Relaxed structures from a DFT study of the reaction O-Hf(OMe)3* + H2O + H2O → O-Hf(OH)(OMe)2* + MeOH + H2O (co-reactant's ligand exchange; following O-H* + Hf(OMe)4 → O-Hf(OMe)3* + MeOH; the grafted Hf is bonded to one O and one OH of the surface) on α-cristobalite SiO2(101) with 4.9 single silanols per nm²

They can include metastable forms and reference structures, such as a clean host or a free molecule. Learned potentials proposed many of the starting structures, and made any amorphous part.

A slab (C3H24HfO67Si32), relaxed in r2SCAN+rVV10 with the first 40 atoms held:
127
Lattice="12.8567 0 0 -2.0524 12.6918 0 0 0 27.5" pbc="T T F"
H 7.08 2.814 6
H 3.353 5.987 6
H -0.375 9.16 6
H 8.755 12.333 6
H 1.73 0.184 6.474
H 10.859 3.357 6.474
H 7.132 6.53 6.474
H 3.405 9.703 6.474
O 5.86 1.102 7.332
O 2.133 4.275 7.332
O 11.262 7.448 7.332
O 7.535 10.621 7.332
Si 6.589 2.542 7.355
Si 2.862 5.715 7.355
Si -0.866 8.888 7.355
Si 8.264 12.061 7.355
Si 2.254 0.295 7.843
O 9.267 0.518 7.773
Si 11.383 3.467 7.843
O 5.539 3.691 7.773
Si 7.656 6.64 7.843
O 1.812 6.864 7.773
Si 3.929 9.813 7.843
O 10.941 10.037 7.773
O 0 2.816 7.898
O 9.129 5.989 7.898
O 5.402 9.162 7.898
O 1.675 12.335 7.898
Si 5.232 0.017 8.345
O 2.383 1.84 8.29
Si 1.505 3.19 8.345
O 11.512 5.013 8.29
Si 10.634 6.363 8.345
O 7.785 8.186 8.29
Si 6.907 9.536 8.345
O 4.058 11.358 8.29
O 7.806 2.577 8.414
O 4.078 5.75 8.414
O 0.351 8.923 8.414
O 9.481 12.096 8.414
Si 9.108 1.721 8.847
Si 1.647 8.062 8.849
O 10.407 2.677 8.864
Si 5.377 4.893 8.854
O 6.68 5.848 8.862
O 2.951 9.019 8.865
Si 10.781 11.238 8.85
O -0.774 12.194 8.863
O 5.241 0.659 9.827
O 1.55 3.836 9.821
O 10.635 7.007 9.825
O 6.929 10.152 9.837
O 8.939 1.137 10.346
O 1.429 7.459 10.33
O 10.587 10.667 10.346
O 5.193 4.326 10.355
O 0.105 2.165 11.219
Si 4.584 0.42 11.278
Si 0.884 3.585 11.262
O 9.194 5.379 11.286
Si 9.994 6.787 11.287
O 5.462 8.528 11.309
Si 6.291 9.914 11.295
O 1.777 11.683 11.27
O -0.145 4.783 11.592
O 8.995 8.005 11.643
O 5.291 11.149 11.626
O 3.583 1.624 11.653
Si 9.453 1.381 11.863
Si 5.683 4.535 11.886
Si 1.94 7.652 11.853
Si -1.75 10.875 11.866
O 3.407 7.014 12.047
O 10.913 0.755 12.123
O 7.147 3.894 12.112
O -0.29 10.222 12.064
O 9.554 2.946 12.216
O 2.088 9.218 12.212
O -1.604 12.442 12.236
O 5.809 6.098 12.274
O 5.784 0.452 12.377
Si 12.467 1.121 12.36
O 2.027 3.594 12.404
Si 8.684 4.3 12.386
O 11.18 6.784 12.384
Si 4.925 7.444 12.4
O 7.444 9.947 12.424
Si 1.251 10.596 12.364
Si -0.374 5.901 12.745
Si 5.075 12.329 12.696
O 8.398 0.61 12.83
Si 3.36 2.762 12.796
O 4.637 3.756 12.841
O 0.907 6.888 12.837
Si 8.8 9.129 12.801
O 10.054 10.143 12.844
O -0.166 1.802 13.826
O 1.514 11.189 13.829
O 8.835 4.898 13.885
O 5.142 8.02 13.894
H 0.733 1.747 14.18
O 3.041 2.109 14.239
H 9.729 5.085 14.197
O -0.716 5.171 14.159
O 4.753 11.639 14.174
H -0.397 4.269 14.276
O 8.671 8.488 14.278
H 7.933 7.892 14.434
H 4.556 8.657 14.351
H 5.275 10.87 14.445
H 6.087 2.27 14.641
H 3.725 1.577 14.703
Hf 2.724 11.419 15.347
O 5.061 0.678 15.468
C 6.066 1.668 15.555
O 3.841 9.759 15.616
H 7.055 1.219 15.69
H 3.379 7.834 16.23
H 5.866 2.333 16.4
C 3.754 8.776 16.64
O 1.613 11.165 16.865
H 4.747 8.596 17.06
H 3.081 9.1 17.438
H -0.261 11.013 17.681
C 0.762 11.27 17.967
H 0.768 12.292 18.36
H 1.081 10.59 18.761

A slab (C3H28HfO69Si32), relaxed in r2SCAN+rVV10 with the first 40 atoms held:
133
Lattice="12.8567 0 0 -2.0524 12.6918 0 0 0 27.5" pbc="T T F"
H 7.08 2.814 6
H 3.353 5.987 6
H -0.375 9.16 6
H 8.755 12.333 6
H 1.73 0.184 6.474
H 10.859 3.357 6.474
H 7.132 6.53 6.474
H 3.405 9.703 6.474
O 5.86 1.102 7.332
O 2.133 4.275 7.332
O 11.262 7.448 7.332
O 7.535 10.621 7.332
Si 6.589 2.542 7.355
Si 2.862 5.715 7.355
Si -0.866 8.888 7.355
Si 8.264 12.061 7.355
Si 2.254 0.295 7.843
O 9.267 0.518 7.773
Si 11.383 3.467 7.843
O 5.539 3.691 7.773
Si 7.656 6.64 7.843
O 1.812 6.864 7.773
Si 3.929 9.813 7.843
O 10.941 10.037 7.773
O 0 2.816 7.898
O 9.129 5.989 7.898
O 5.402 9.162 7.898
O 1.675 12.335 7.898
Si 5.232 0.017 8.345
O 2.383 1.84 8.29
Si 1.505 3.19 8.345
O 11.512 5.013 8.29
Si 10.634 6.363 8.345
O 7.785 8.186 8.29
Si 6.907 9.536 8.345
O 4.058 11.358 8.29
O 7.806 2.577 8.414
O 4.078 5.75 8.414
O 0.351 8.923 8.414
O 9.481 12.096 8.414
Si 1.645 8.063 8.846
Si 10.781 11.239 8.847
Si 9.107 1.721 8.852
O 10.408 2.677 8.864
Si 5.378 4.894 8.857
O 6.682 5.848 8.863
O 2.953 9.014 8.866
O -0.775 12.195 8.864
O 5.249 0.669 9.822
O 1.545 3.825 9.826
O 10.644 7.006 9.827
O 6.939 10.144 9.838
O 1.397 7.462 10.322
O 10.582 10.656 10.339
O 8.938 1.15 10.359
O 5.198 4.346 10.367
O 0.091 2.154 11.229
O 9.223 5.324 11.246
O 1.773 11.663 11.203
Si 4.584 0.397 11.266
Si 0.886 3.565 11.27
Si 10.004 6.742 11.278
O 5.503 8.492 11.31
Si 6.296 9.897 11.293
O -0.139 4.767 11.607
O 5.288 11.12 11.611
O 3.581 1.598 11.65
O 8.982 7.933 11.667
Si 1.928 7.66 11.835
Si 9.43 1.355 11.89
Si 5.666 4.541 11.908
Si -1.743 10.862 11.854
O 3.392 7.005 11.983
O 10.899 0.746 12.149
O 7.142 3.924 12.141
O -0.284 10.217 12.053
O 2.082 9.22 12.203
O -1.62 12.426 12.231
O 9.519 2.915 12.289
O 5.774 6.093 12.34
Si 1.261 10.612 12.342
O 5.773 0.405 12.373
Si 12.456 1.107 12.369
O 2.028 3.566 12.411
Si 8.687 4.296 12.385
O 11.174 6.753 12.393
Si 4.89 7.448 12.401
O 7.468 9.938 12.412
Si -0.362 5.892 12.75
Si 5.051 12.268 12.717
O 8.38 0.556 12.838
Si 3.359 2.725 12.802
O 4.632 3.727 12.845
O 0.905 6.892 12.833
Si 8.807 9.1 12.773
O 10.062 10.11 12.826
O -0.156 1.77 13.84
O 8.895 4.987 13.849
O 1.53 11.267 13.77
O 4.964 8.093 13.877
H 0.754 1.722 14.169
O 3.038 2.073 14.241
H 9.806 5 14.173
O -0.7 5.177 14.176
O 4.743 11.553 14.168
H -0.326 4.301 14.323
H 8.529 7.517 14.333
O 8.617 8.475 14.268
H 4.194 8.634 14.313
H 5.449 10.957 14.538
H 6.143 2.095 14.554
H 3.707 1.506 14.699
H 5.932 9.045 14.949
O 3.287 9.361 15.207
H 1.443 8.382 15.301
H 7.249 9.708 15.344
O 6.293 9.819 15.442
Hf 2.688 11.334 15.375
O 4.996 0.634 15.472
C 6.018 1.596 15.523
H 2.875 7.357 15.494
C 2.448 8.336 15.733
H 6.986 1.143 15.777
H 5.786 2.362 16.27
H 5.129 10.62 16.64
O 1.366 11.079 16.711
H 2.366 8.422 16.821
O 4.403 11.206 16.938
H -0.666 11.032 16.975
H 4.805 12.029 17.232
C 0.26 10.796 17.507
H 0.242 9.734 17.775
H 0.292 11.384 18.429

A slab (C3H28HfO69Si32), relaxed in r2SCAN+rVV10 with the first 40 atoms held:
133
Lattice="12.8567 0 0 -2.0524 12.6918 0 0 0 27.5" pbc="T T F"
H 7.08 2.814 6
H 3.353 5.987 6
H -0.375 9.16 6
H 8.755 12.333 6
H 1.73 0.184 6.474
H 10.859 3.357 6.474
H 7.132 6.53 6.474
H 3.405 9.703 6.474
O 5.86 1.102 7.332
O 2.133 4.275 7.332
O 11.262 7.448 7.332
O 7.535 10.621 7.332
Si 6.589 2.542 7.355
Si 2.862 5.715 7.355
Si -0.866 8.888 7.355
Si 8.264 12.061 7.355
Si 2.254 0.295 7.843
O 9.267 0.518 7.773
Si 11.383 3.467 7.843
O 5.539 3.691 7.773
Si 7.656 6.64 7.843
O 1.812 6.864 7.773
Si 3.929 9.813 7.843
O 10.941 10.037 7.773
O 0 2.816 7.898
O 9.129 5.989 7.898
O 5.402 9.162 7.898
O 1.675 12.335 7.898
Si 5.232 0.017 8.345
O 2.383 1.84 8.29
Si 1.505 3.19 8.345
O 11.512 5.013 8.29
Si 10.634 6.363 8.345
O 7.785 8.186 8.29
Si 6.907 9.536 8.345
O 4.058 11.358 8.29
O 7.806 2.577 8.414
O 4.078 5.75 8.414
O 0.351 8.923 8.414
O 9.481 12.096 8.414
Si 9.108 1.721 8.85
Si 5.378 4.888 8.845
O 10.406 2.68 8.862
O 6.676 5.851 8.863
Si 1.652 8.063 8.854
O 2.952 9.022 8.862
Si 10.782 11.238 8.853
O -0.776 12.196 8.863
O 5.22 0.68 9.815
O 1.524 3.85 9.814
O 10.635 7.016 9.824
O 6.903 10.182 9.827
O 5.207 4.246 10.316
O 1.483 7.468 10.346
O 8.95 1.14 10.351
O 10.601 10.659 10.352
O 0.05 2.227 11.249
Si 4.545 0.488 11.268
Si 0.844 3.639 11.255
O 9.138 5.419 11.263
Si 9.963 6.811 11.271
O 5.405 8.616 11.305
Si 6.229 10.005 11.279
O 1.714 11.764 11.279
O 3.552 1.714 11.609
O -0.171 4.86 11.563
O 8.969 8.039 11.621
O 5.255 11.248 11.614
Si 5.666 4.533 11.839
Si 9.428 1.409 11.876
Si 1.938 7.729 11.882
Si -1.76 10.904 11.879
O 5.803 6.123 12.056
O -0.305 10.279 12.149
O 10.883 0.795 12.187
O 9.541 2.986 12.19
O 7.127 3.924 12.167
O 3.398 7.104 12.186
O 2.062 9.299 12.189
O -1.648 12.478 12.208
O 5.745 0.545 12.358
Si 12.442 1.163 12.385
O 1.99 3.678 12.391
Si 8.671 4.332 12.377
O 11.121 6.816 12.402
Si 4.958 7.462 12.357
O 7.408 10.027 12.393
Si 1.248 10.683 12.41
Si -0.397 5.963 12.729
Si 8.738 9.184 12.74
Si 5.012 12.399 12.725
O 8.352 0.676 12.841
Si 3.318 2.829 12.775
O 4.594 3.835 12.823
O 0.863 6.97 12.831
O 10.018 10.159 12.842
O -0.138 1.807 13.855
O 8.912 4.954 13.864
O 5.3 7.938 13.875
O 1.564 11.281 13.851
O -0.738 5.224 14.142
H 6.243 7.89 14.082
H 0.784 1.786 14.156
O 2.982 2.171 14.203
H 9.832 4.947 14.163
O 8.361 8.503 14.189
O 4.687 11.742 14.188
H -0.297 4.386 14.323
H 5.959 2.474 14.543
H 8.893 7.753 14.473
H 5.362 11.144 14.617
H 3.684 1.651 14.692
H 3.079 7.777 15.104
O 4.934 0.895 15.402
C 5.964 1.85 15.442
H 1.638 8.762 15.411
H 6.955 1.376 15.486
H 6.742 9.586 15.47
Hf 2.663 11.574 15.482
C 2.666 8.565 15.741
H 5.143 9.616 15.659
O 3.475 9.723 15.657
O 5.997 10.135 15.741
H 5.849 2.509 16.31
H 2.625 8.196 16.771
O 1.273 11.444 16.769
H 5.11 11.281 16.919
H 6.748 0.077 17.12
H -0.741 11.697 17.054
O 4.348 11.873 17.064
C 0.15 11.341 17.583
H -0.017 10.3 17.879
H 0.276 11.941 18.489

A slab (C3H28HfO69Si32), relaxed in r2SCAN+rVV10 with the first 40 atoms held:
133
Lattice="12.8567 0 0 -2.0524 12.6918 0 0 0 27.5" pbc="T T F"
H 7.08 2.814 6
H 3.353 5.987 6
H -0.375 9.16 6
H 8.755 12.333 6
H 1.73 0.184 6.474
H 10.859 3.357 6.474
H 7.132 6.53 6.474
H 3.405 9.703 6.474
O 5.86 1.102 7.332
O 2.133 4.275 7.332
O 11.262 7.448 7.332
O 7.535 10.621 7.332
Si 6.589 2.542 7.355
Si 2.862 5.715 7.355
Si -0.866 8.888 7.355
Si 8.264 12.061 7.355
Si 2.254 0.294 7.843
O 9.266 0.518 7.774
Si 11.383 3.467 7.843
O 5.539 3.691 7.774
Si 7.656 6.64 7.843
O 1.812 6.864 7.774
Si 3.929 9.813 7.843
O 10.942 10.037 7.774
O 0 2.816 7.898
O 9.129 5.989 7.898
O 5.402 9.162 7.898
O 1.675 12.335 7.898
Si 5.232 0.017 8.345
O 2.383 1.84 8.29
Si 1.505 3.19 8.345
O 11.512 5.013 8.29
Si 10.634 6.363 8.345
O 7.785 8.186 8.29
Si 6.907 9.536 8.345
O 4.058 11.358 8.29
O 7.806 2.577 8.414
O 4.078 5.75 8.414
O 0.351 8.923 8.414
O 9.48 12.096 8.414
Si 1.645 8.063 8.847
Si 10.781 11.239 8.848
Si 9.107 1.72 8.853
O 10.408 2.676 8.864
Si 5.378 4.894 8.857
O 6.681 5.848 8.863
O 2.953 9.014 8.866
O -0.775 12.195 8.863
O 5.248 0.666 9.823
O 1.545 3.827 9.825
O 10.644 7.007 9.826
O 6.938 10.144 9.839
O 1.398 7.462 10.323
O 10.584 10.659 10.34
O 8.936 1.15 10.359
O 5.198 4.346 10.367
O 0.087 2.156 11.224
O 9.213 5.329 11.242
O 1.769 11.666 11.211
Si 4.582 0.399 11.268
Si 0.882 3.567 11.267
Si 9.999 6.745 11.276
O 5.491 8.497 11.308
Si 6.29 9.899 11.292
O 3.581 1.603 11.647
O -0.143 4.769 11.602
O 5.287 11.127 11.607
O 8.98 7.939 11.659
Si 1.922 7.661 11.839
Si 9.427 1.358 11.889
Si 5.663 4.545 11.908
Si -1.747 10.867 11.858
O 3.386 7.008 11.995
O 10.896 0.75 12.149
O 7.138 3.929 12.148
O -0.289 10.222 12.063
O 2.075 9.221 12.206
O -1.624 12.431 12.234
O 9.516 2.92 12.284
O 5.771 6.099 12.336
O 5.771 0.41 12.375
Si 12.453 1.112 12.368
O 2.023 3.567 12.41
Si 8.684 4.301 12.385
O 11.167 6.752 12.392
Si 4.886 7.453 12.403
O 7.46 9.935 12.413
Si 1.257 10.615 12.351
Si -0.37 5.89 12.747
Si 5.049 12.272 12.716
O 8.378 0.561 12.839
Si 3.356 2.728 12.8
O 4.626 3.735 12.845
O 0.896 6.891 12.832
Si 8.803 9.102 12.771
O 10.053 10.116 12.826
O -0.159 1.782 13.835
O 8.899 4.992 13.848
O 1.53 11.266 13.78
O 4.968 8.099 13.878
H 0.749 1.729 14.169
O 3.035 2.074 14.238
H 9.813 5.013 14.164
O -0.711 5.17 14.169
O 4.744 11.551 14.166
H -0.345 4.29 14.311
H 8.516 7.514 14.325
O 8.621 8.471 14.264
H 4.198 8.639 14.323
H 5.452 10.954 14.533
H 6.015 2.237 14.639
H 3.703 1.507 14.696
H 5.936 9.043 14.933
H 1.39 8.478 15.238
O 3.286 9.358 15.202
H 2.763 7.364 15.329
H 7.253 9.704 15.34
O 6.296 9.815 15.432
Hf 2.697 11.337 15.379
O 5.006 0.634 15.472
C 6.019 1.606 15.535
H 7.015 1.147 15.601
C 2.394 8.342 15.653
H 5.875 2.255 16.406
H 5.139 10.609 16.632
H 2.324 8.344 16.745
O 1.383 11.087 16.723
H -0.601 10.618 16.935
O 4.422 11.207 16.93
H 4.838 12.035 17.191
C 0.282 10.848 17.54
H 0.474 10.002 18.206
H 0.063 11.728 18.154

A slab (C3H24HfO67Si32), relaxed in r2SCAN+rVV10 with the first 40 atoms held:
127
Lattice="12.8567 0 0 -2.0524 12.6918 0 0 0 27.5" pbc="T T F"
H 7.08 2.814 6
H 3.353 5.987 6
H -0.375 9.16 6
H 8.755 12.333 6
H 1.73 0.184 6.474
H 10.859 3.357 6.474
H 7.132 6.53 6.474
H 3.405 9.703 6.474
O 5.86 1.102 7.332
O 2.133 4.275 7.332
O 11.262 7.448 7.332
O 7.535 10.621 7.332
Si 6.589 2.542 7.355
Si 2.862 5.715 7.355
Si -0.866 8.888 7.355
Si 8.264 12.061 7.355
Si 2.254 0.295 7.843
O 9.267 0.518 7.773
Si 11.383 3.467 7.843
O 5.539 3.691 7.773
Si 7.656 6.64 7.843
O 1.812 6.864 7.773
Si 3.929 9.813 7.843
O 10.941 10.037 7.773
O 0 2.816 7.898
O 9.129 5.989 7.898
O 5.402 9.162 7.898
O 1.675 12.335 7.898
Si 5.232 0.017 8.345
O 2.383 1.84 8.29
Si 1.505 3.19 8.345
O 11.512 5.013 8.29
Si 10.634 6.363 8.345
O 7.785 8.186 8.29
Si 6.907 9.536 8.345
O 4.058 11.358 8.29
O 7.806 2.577 8.414
O 4.078 5.75 8.414
O 0.351 8.923 8.414
O 9.481 12.096 8.414
Si 9.108 1.721 8.849
Si 1.647 8.063 8.848
Si 10.78 11.238 8.849
O 10.407 2.677 8.864
Si 5.377 4.893 8.854
O 6.681 5.848 8.863
O 2.951 9.019 8.865
O -0.774 12.193 8.863
O 5.246 0.661 9.826
O 1.546 3.834 9.822
O 10.639 7.003 9.827
O 6.932 10.155 9.836
O 8.942 1.136 10.349
O 1.429 7.461 10.329
O 10.577 10.661 10.341
O 5.188 4.329 10.355
O 0.103 2.162 11.227
Si 4.587 0.414 11.275
Si 0.885 3.581 11.267
O 9.205 5.366 11.287
Si 9.998 6.777 11.289
O 5.478 8.511 11.293
Si 6.296 9.903 11.292
O 1.776 11.679 11.25
O -0.139 4.781 11.604
O 8.996 7.991 11.646
O 5.288 11.129 11.633
O 3.587 1.617 11.654
Si 1.943 7.657 11.85
Si 9.453 1.372 11.869
Si 5.682 4.532 11.885
Si -1.75 10.866 11.857
O 3.41 7.017 12.041
O -0.29 10.21 12.04
O 10.914 0.748 12.131
O 7.147 3.889 12.101
O 9.549 2.935 12.233
O 2.094 9.224 12.211
O -1.602 12.432 12.224
O 5.808 6.092 12.284
Si 1.247 10.597 12.346
O 5.783 0.432 12.379
Si 12.469 1.111 12.363
O 2.033 3.588 12.404
Si 8.682 4.293 12.387
O 11.183 6.778 12.388
Si 4.929 7.443 12.394
O 7.45 9.938 12.421
Si 5.074 12.31 12.701
O 8.396 0.593 12.83
Si 3.364 2.754 12.797
O 4.64 3.749 12.842
Si -0.366 5.904 12.752
O 0.911 6.897 12.836
Si 8.804 9.119 12.801
O 10.059 10.132 12.84
O -0.155 1.777 13.833
O 1.494 11.207 13.808
O 8.815 4.899 13.884
O 5.141 8.044 13.879
H 0.749 1.73 14.176
O 3.043 2.102 14.24
H 9.703 5.096 14.206
O -0.697 5.187 14.174
O 4.752 11.618 14.18
H -0.367 4.292 14.304
O 8.678 8.483 14.28
H 4.527 8.655 14.337
H 7.943 7.884 14.438
H 5.258 10.832 14.431
H 6.111 2.248 14.612
H 3.73 1.572 14.704
Hf 2.698 11.421 15.329
O 5.063 0.677 15.454
C 6.073 1.662 15.537
O 3.765 9.724 15.574
H 7.056 1.209 15.695
H 2.827 7.948 16.107
H 5.864 2.343 16.366
C 3.528 8.682 16.516
H 4.469 8.173 16.739
O 1.563 11.172 16.829
H 3.11 9.08 17.444
H -0.386 11.117 17.457
C 0.625 11.223 17.861
H 0.693 12.177 18.393
H 0.799 10.412 18.574

A slab (C2H22HfO67Si32), relaxed in r2SCAN+rVV10 with the first 40 atoms held:
124
Lattice="12.8567 0 0 -2.0524 12.6918 0 0 0 27.5" pbc="T T F"
H 7.08 2.814 6
H 3.353 5.987 6
H -0.375 9.16 6
H 8.755 12.333 6
H 1.73 0.184 6.474
H 10.859 3.357 6.474
H 7.132 6.53 6.474
H 3.405 9.703 6.474
O 5.86 1.102 7.332
O 2.133 4.275 7.332
O 11.262 7.448 7.332
O 7.535 10.621 7.332
Si 6.589 2.542 7.355
Si 2.862 5.715 7.355
Si -0.866 8.888 7.355
Si 8.264 12.061 7.355
Si 2.254 0.295 7.843
O 9.267 0.518 7.773
Si 11.383 3.467 7.843
O 5.539 3.691 7.773
Si 7.656 6.64 7.843
O 1.812 6.864 7.773
Si 3.929 9.813 7.843
O 10.941 10.037 7.773
O 0 2.816 7.898
O 9.129 5.989 7.898
O 5.402 9.162 7.898
O 1.675 12.335 7.898
Si 5.232 0.017 8.345
O 2.383 1.84 8.29
Si 1.505 3.19 8.345
O 11.512 5.013 8.29
Si 10.634 6.363 8.345
O 7.785 8.186 8.29
Si 6.907 9.536 8.345
O 4.058 11.358 8.29
O 7.806 2.577 8.414
O 4.078 5.75 8.414
O 0.351 8.923 8.414
O 9.481 12.096 8.414
Si 9.107 1.719 8.853
O 10.407 2.677 8.864
Si 5.379 4.893 8.85
O 6.68 5.85 8.862
Si 1.65 8.063 8.85
O 2.951 9.021 8.863
Si 10.781 11.237 8.853
O -0.776 12.196 8.863
O 5.218 0.676 9.818
O 1.521 3.836 9.82
O 10.655 7.006 9.823
O 6.913 10.186 9.825
O 5.205 4.312 10.348
O 1.462 7.454 10.333
O 10.597 10.655 10.349
O 8.936 1.143 10.356
O 9.184 5.369 11.25
Si 4.549 0.466 11.271
O 0.064 2.191 11.256
Si 0.846 3.61 11.262
Si 9.98 6.78 11.264
O 5.454 8.547 11.255
Si 6.256 9.95 11.275
O 1.719 11.741 11.275
O 3.559 1.685 11.636
O -0.175 4.823 11.58
O 8.97 7.997 11.589
O 5.245 11.161 11.637
Si 9.417 1.374 11.888
Si 5.674 4.554 11.879
Si 1.94 7.698 11.861
Si 11.088 10.871 11.88
O 3.407 7.078 12.123
O -0.305 10.251 12.131
O 10.88 0.764 12.17
O 9.52 2.942 12.246
O 7.137 3.929 12.16
O 5.81 6.125 12.219
O 2.069 9.269 12.172
O -1.654 12.442 12.233
O 5.757 0.503 12.355
Si 12.436 1.13 12.389
O 1.996 3.651 12.394
Si 8.685 4.316 12.382
O 11.135 6.799 12.397
Si 4.946 7.48 12.374
O 7.423 9.975 12.395
Si 1.247 10.646 12.388
Si -0.391 5.941 12.735
Si 8.749 9.113 12.743
Si 5.01 12.333 12.719
O 8.354 0.598 12.841
Si 3.328 2.817 12.786
O 4.61 3.809 12.838
O 0.88 6.936 12.823
O 10.021 10.107 12.834
O 1.567 11.23 13.838
O -0.165 1.779 13.86
O 8.923 4.977 13.854
O 5.15 8.127 13.851
H 0.749 1.754 14.179
O 3.001 2.179 14.229
H 9.837 4.949 14.172
O -0.738 5.219 14.155
H 6.052 8.126 14.195
O 8.406 8.39 14.162
O 4.607 11.685 14.182
H 8.796 7.526 14.328
H -0.285 4.394 14.358
H 6.29 2.332 14.451
H 5.035 10.89 14.53
H 3.748 1.779 14.748
O 5.048 1.008 15.439
C 6.165 1.876 15.438
Hf 2.553 11.774 15.459
H 7.082 1.335 15.688
H 6.016 2.672 16.171
O 3.758 10.46 16.288
H -0.95 11.725 16.444
O 1.088 11.799 16.667
H 3.577 9.832 16.988
C -0.192 11.958 17.199
H 1.713 0.297 17.536
H -0.336 11.29 18.053

A slab (C2H22HfO67Si32), relaxed in r2SCAN+rVV10 with the first 40 atoms held:
124
Lattice="12.8567 0 0 -2.0524 12.6918 0 0 0 27.5" pbc="T T F"
H 7.08 2.814 6
H 3.353 5.987 6
H -0.375 9.16 6
H 8.755 12.333 6
H 1.73 0.184 6.474
H 10.859 3.357 6.474
H 7.132 6.53 6.474
H 3.405 9.703 6.474
O 5.86 1.102 7.332
O 2.133 4.275 7.332
O 11.262 7.448 7.332
O 7.535 10.621 7.332
Si 6.589 2.542 7.355
Si 2.862 5.715 7.355
Si -0.866 8.888 7.355
Si 8.264 12.061 7.355
Si 2.254 0.295 7.843
O 9.267 0.518 7.773
Si 11.383 3.467 7.843
O 5.539 3.691 7.773
Si 7.656 6.64 7.843
O 1.812 6.864 7.773
Si 3.929 9.813 7.843
O 10.941 10.037 7.773
O 0 2.816 7.898
O 9.129 5.989 7.898
O 5.402 9.162 7.898
O 1.675 12.335 7.898
Si 5.232 0.017 8.345
O 2.383 1.84 8.29
Si 1.505 3.19 8.345
O 11.512 5.013 8.29
Si 10.634 6.363 8.345
O 7.785 8.186 8.29
Si 6.907 9.536 8.345
O 4.058 11.358 8.29
O 7.806 2.577 8.414
O 4.078 5.75 8.414
O 0.351 8.923 8.414
O 9.481 12.096 8.414
Si 9.108 1.721 8.848
Si 1.649 8.062 8.849
Si 10.78 11.238 8.85
O 10.407 2.677 8.864
Si 5.377 4.893 8.853
O 6.68 5.848 8.863
O 2.951 9.02 8.864
O -0.774 12.193 8.863
O 5.245 0.664 9.825
O 1.544 3.836 9.821
O 10.635 7.004 9.827
O 6.926 10.156 9.835
O 8.943 1.135 10.348
O 1.444 7.459 10.331
O 10.58 10.663 10.343
O 5.186 4.321 10.351
O 0.097 2.173 11.23
Si 4.581 0.426 11.273
Si 0.88 3.591 11.266
O 9.19 5.383 11.294
Si 9.992 6.79 11.29
O 5.469 8.528 11.313
Si 6.29 9.917 11.293
O 1.767 11.693 11.252
O 3.582 1.631 11.647
O -0.141 4.794 11.599
O 8.995 8.01 11.641
O 5.286 11.15 11.625
Si 9.453 1.383 11.866
Si 5.682 4.531 11.879
Si 1.948 7.665 11.855
Si -1.753 10.872 11.861
O 10.911 0.755 12.136
O 7.144 3.884 12.099
O 3.413 7.029 12.071
O -0.292 10.219 12.052
O 9.553 2.948 12.216
O 2.093 9.235 12.2
O -1.606 12.44 12.222
O 5.813 6.094 12.261
Si 1.247 10.606 12.346
O 5.775 0.447 12.378
Si 12.466 1.12 12.366
O 2.028 3.601 12.403
Si 8.677 4.298 12.386
O 11.176 6.788 12.389
Si 4.939 7.445 12.409
O 7.448 9.961 12.417
Si -0.37 5.916 12.749
Si 5.071 12.329 12.695
O 8.39 0.614 12.829
Si 3.358 2.765 12.793
O 4.636 3.758 12.841
O 0.905 6.91 12.834
Si 8.796 9.134 12.8
O 10.057 10.14 12.845
O -0.155 1.784 13.835
O 1.506 11.212 13.808
O 8.805 4.887 13.889
O 5.188 8.016 13.898
H 0.751 1.741 14.175
O 3.035 2.109 14.233
H 9.687 5.11 14.209
O -0.697 5.196 14.17
O 4.752 11.638 14.175
H -0.369 4.3 14.299
O 8.648 8.491 14.274
H 7.856 7.973 14.443
H 4.583 8.603 14.4
H 5.273 10.863 14.431
H 6.097 2.243 14.601
H 3.719 1.578 14.7
Hf 2.71 11.427 15.326
O 5.049 0.683 15.462
C 6.059 1.67 15.533
O 3.825 9.738 15.552
H 7.041 1.219 15.698
H 3.57 9.134 16.254
H 5.848 2.361 16.354
O 1.589 11.136 16.827
H -0.335 10.872 17.479
C 0.655 11.13 17.865
H 0.602 12.115 18.336
H 0.935 10.394 18.624
